Relaxed structures from a DFT study of interstitial N in a stack of amorphous HfO2 and amorphous SiO2 between TiN(001) electrodes with 1.7 more O per nm²

They can include metastable forms and reference structures, such as a clean host or a free molecule. Learned potentials proposed many of the starting structures, and made any amorphous part.

A periodic cell (Hf35N65O122Si24Ti65), relaxed in r2SCAN:
311
Lattice="10.79 0 0 0 10.79 0 -0.2897 2.055 31.5144" pbc="T T T"
N 6.401 0.299 0.045
N 3.948 1.948 0.047
N 5.551 4.42 0.017
N 0.579 7.726 0
N 8.876 9.415 0.025
N 2.264 10.227 0.021
N 8.074 2.748 0.095
Ti 3.5 4.018 0.139
N 9.712 5.279 0.069
Ti 1.016 5.696 0.131
Ti 5.13 6.493 0.137
N 7.202 6.884 0.063
Ti 2.663 8.145 0.131
N 4.7 8.553 0.051
Ti 4.324 10.637 0.067
Ti 5.978 2.337 0.162
Ti 6.436 0.267 2.142
N 8.49 0.69 2.093
Ti 10.556 1.103 2.063
N 1.826 1.519 2.07
Ti 3.88 1.917 2.123
N 5.994 2.342 2.126
Ti 8.122 2.752 2.11
N 10.141 3.178 2.085
Ti 1.384 3.541 2.127
N 3.49 4.003 2.118
N 7.645 4.827 2.102
Ti 9.68 5.249 2.118
N 0.99 5.667 2.101
Ti 3.069 6.076 2.118
N 5.157 6.499 2.116
Ti 7.26 6.922 2.115
N 9.297 7.332 2.088
Ti 0.528 7.766 2.126
N 2.647 8.163 2.098
Ti 4.763 8.589 2.143
N 6.824 8.987 2.084
Ti 8.89 9.412 2.105
N 0.164 9.828 2.059
Ti 2.215 10.275 2.113
N 4.328 10.649 2.103
Ti 5.612 4.427 2.159
N 10.552 1.103 4.227
Ti 5.99 2.336 4.216
N 8.064 2.755 4.248
N 1.409 3.587 4.232
Ti 3.48 4.002 4.22
N 5.571 4.418 4.24
N 9.712 5.249 4.228
Ti 1.002 5.673 4.202
N 3.073 6.082 4.244
Ti 5.146 6.494 4.213
N 7.233 6.906 4.243
N 0.582 7.748 4.214
Ti 2.656 8.154 4.214
N 4.747 8.57 4.227
Ti 6.832 8.987 4.221
N 8.893 9.4 4.22
Ti 0.167 9.821 4.226
N 2.243 10.24 4.215
Ti 4.326 10.658 4.219
N 6.411 11.053 4.234
Ti 8.481 0.692 4.291
Ti 1.832 1.52 4.269
N 3.901 1.932 4.26
Ti 10.128 3.168 4.282
Ti 7.653 4.826 4.273
Ti 9.299 7.32 4.266
N 5.981 2.335 6.346
Ti 1.392 3.599 6.347
N 3.478 4.013 6.334
Ti 5.559 4.427 6.321
Ti 9.715 5.249 6.325
N 0.994 5.671 6.347
N 5.156 6.49 6.325
Ti 0.583 7.746 6.311
N 2.669 8.161 6.32
Ti 4.766 8.55 6.304
Ti 8.9 9.382 6.329
Ti 2.236 10.238 6.313
N 4.331 10.647 6.337
Ti 6.429 11.029 6.323
N 8.482 0.672 6.369
Ti 10.551 1.077 6.373
N 1.825 1.52 6.367
Ti 3.906 1.957 6.429
Ti 8.04 2.756 6.403
N 10.122 3.166 6.384
N 7.638 4.826 6.363
Ti 3.089 6.076 6.388
Ti 7.217 6.901 6.391
N 9.304 7.314 6.388
N 6.831 8.974 6.386
N 0.177 9.81 6.366
Ti 4.372 10.569 8.308
Ti 8.448 0.594 8.434
Ti 1.803 1.506 8.424
Ti 5.956 2.334 8.429
Ti 10.141 3.217 8.423
Ti 3.462 4.032 8.399
N 5.538 4.415 8.381
Ti 7.622 4.805 8.43
N 9.717 5.231 8.418
Ti 0.935 5.714 8.438
Ti 5.169 6.51 8.403
N 0.594 7.739 8.421
Ti 2.666 8.22 8.394
N 4.77 8.587 8.395
N 8.922 9.372 8.421
N 2.289 10.246 8.422
N 6.387 11.027 8.445
N 1.372 3.629 8.481
N 3.076 6.103 8.517
Ti 9.346 7.309 8.492
Ti 0.213 9.731 8.469
N 10.567 1.062 8.572
N 3.887 1.911 8.614
N 8.042 2.736 8.586
N 7.234 6.892 8.574
Ti 6.832 9.013 8.553
O 2.802 8.18 10.411
O 8.508 11.435 10.441
O 5.891 2.395 10.528
O 7.595 4.763 10.489
O 5.166 6.476 10.531
O 0.502 9.815 10.5
O 1.719 1.874 10.554
O 3.203 4.036 10.595
O 1.033 5.793 10.566
O 9.219 7.058 10.605
O 7.099 8.869 10.591
Hf 3.905 2.102 10.678
O 10.095 2.975 10.662
Hf 3.21 6.208 10.678
Hf 7.846 2.792 10.784
Hf 7.152 6.758 10.795
Hf 10.667 0.879 10.944
Hf 1.054 3.876 11.26
Hf 2.21 9.552 11.739
O 3.861 11.073 11.721
Hf 7.916 10.079 12.033
Hf 10.393 6.912 12.17
O 9.44 0.831 12.588
O 10.556 4.904 12.637
O 2.776 5.722 12.635
O 1.24 7.987 12.643
O 1.198 11.153 12.563
O 6.732 0.832 12.686
O 7.924 3.356 12.847
O 9.37 8.732 12.76
O 7.031 6.39 12.928
O 1.752 3.152 13.102
O 5.054 3.975 13.062
O 3.743 8.665 13.066
O 6.313 9.152 13.082
Hf 4.878 10.551 13.433
Hf 6.719 4.533 13.915
Hf 8.316 1.659 13.959
Hf 3.34 4.179 13.999
Hf 2.674 7.241 14.023
Hf 1.659 1.29 14.294
O 9.959 6.767 14.311
Hf 6.158 7.631 14.347
O 3.58 2.149 14.499
O 4.542 6.29 14.481
O 8.291 10.368 14.466
O 10.259 2.559 14.603
Hf 10.51 4.621 14.638
O 3.014 10.511 14.58
Hf 9.826 8.93 14.742
O 1.647 5.503 14.983
O 0.139 10.694 15.102
O 5.698 11.405 15.08
O 1.405 8.394 15.255
O 6.452 3.116 15.357
O 8.555 4.612 15.435
O 7.816 8.217 15.525
O 5.164 8.979 15.65
O 6.595 6.019 15.702
O 8.313 1.529 15.987
O 3.908 4.135 15.994
Hf 7.065 10.354 16.178
O 1.395 2.068 16.29
Hf 4.755 2.11 16.251
O 3.213 7.218 16.318
Hf 3.28 9.431 16.333
Hf 10.292 1.163 16.564
Hf 8.48 6.439 16.619
O 10.523 5.426 16.676
Hf 4.787 5.751 16.656
Hf 1.151 6.916 16.695
O 10.045 7.956 16.739
O 3.491 11.329 16.998
Hf 7.775 3.189 17.112
O 8.968 10.376 17.27
O 6.322 1.223 17.415
O 9.792 2.867 17.582
O 6.014 4.194 17.672
O 1.41 8.617 18.049
O 6.619 9.596 18.064
O 0.579 11.117 18.135
Hf 2.153 1.725 18.168
O 8.579 5.012 18.218
O 7.064 6.984 18.189
O 3.967 2.717 18.268
O 3.962 9.15 18.414
Hf -0.125 4.417 18.541
O 1.471 5.855 18.472
O 4.363 6.406 18.513
Hf 10.178 9.246 18.453
O 7.5 2.413 19.107
O 1.308 3.227 19.122
Hf 5.601 8.06 19.056
Hf 7.093 11.158 19.243
O 9.41 7.614 19.337
Hf 5.613 3.271 19.373
Hf 2.386 9.299 19.683
O 2.738 11.4 19.935
Hf 2.808 5.858 19.96
Hf 8.209 6.176 19.958
O 8.971 10.517 19.955
O 5.375 12.062 20.069
O 0.431 9.477 20.395
O 9.963 4.849 20.462
O 6.841 4.516 20.562
O 4.398 4.672 20.571
O 3.004 7.698 20.573
O 6.37 9.506 20.552
O 5.957 6.891 20.712
Si 4.002 11.745 20.891
Si 9.993 10.207 21.199
Si 5.698 5.409 21.305
O 1.555 5.321 21.39
O 4.215 10.312 21.626
Si 0.146 4.688 21.826
O 3.865 2.218 21.898
O 8.19 6.427 21.93
O 10.557 11.515 21.916
Si 5.773 9.887 22.008
O 0.367 3.157 22.299
O 9.281 9.247 22.278
O 6.571 11.222 22.497
O 5.555 5.218 22.883
Si 0.457 1.717 22.982
O 10.223 5.375 23.1
O 5.701 8.819 23.208
O 2 12.042 23.236
Si 8.781 6.072 23.37
Si 3.41 1.987 23.479
O 6.566 2.877 23.513
O 0.636 8.546 23.584
Si 9.811 8.767 23.743
Si 6.245 12.116 23.835
O 3.212 9.25 23.955
Si 6.351 4.402 24.053
O 4.638 11.92 24.115
O 7.782 5.12 24.241
O 9.04 7.439 24.201
O 3.224 3.274 24.429
Si 4.645 8.64 24.424
O 10.556 12.333 24.432
Si 1.781 8.964 24.658
O 4.363 7.082 24.762
O 9.582 9.925 24.837
O 7.11 11.538 25.03
O 5.419 4.335 25.381
O 1.304 10.317 25.387
Si -0.161 11.023 25.414
O 1.985 7.748 25.714
Si 3.866 3.995 25.757
O 5.14 9.278 25.832
O 2.98 5.315 26.042
Si 3.313 6.868 26.006
Si 7.2 11.63 26.652
O 7.93 2.247 26.943
O 10.307 11.412 26.914
O 3.766 3.195 27.144
O 7.906 10.254 27.135
O 5.673 11.794 27.185
O 4.018 7.445 27.357
Si 4.937 8.793 27.395
O 8.24 4.843 27.581
O 8.694 7.533 27.597
O 1.742 12.475 27.646
O 10.224 3.057 27.843
Si 8.62 3.303 27.968
Si 0.159 12.407 28.024
O 6.339 8.515 28.108
Si 7.929 8.921 28.086
O 4.192 9.958 28.263
Si 2.861 2.602 28.364
Si 8.555 6.159 28.512
Si 5.036 11.33 28.598
O 3.973 12.454 29.2
O 2.112 3.56 29.402
O 9.817 5.674 29.433
O 8.112 2.937 29.457
O 7.356 6.532 29.544
O 8.681 9.313 29.459
O -0.065 11.821 29.488
O 6.262 11.085 29.578
Ti 8.168 2.777 31.271
Ti 1.628 3.589 31.266
Ti 9.902 5.285 31.251
Ti 8.967 9.362 31.266
Ti -0.118 11.851 31.331
Ti 7.307 6.856 31.355
Ti 6.522 11.07 31.434
N 10.284 3.198 31.5
N 1.147 5.651 31.5
N 2.784 8.139 31.483
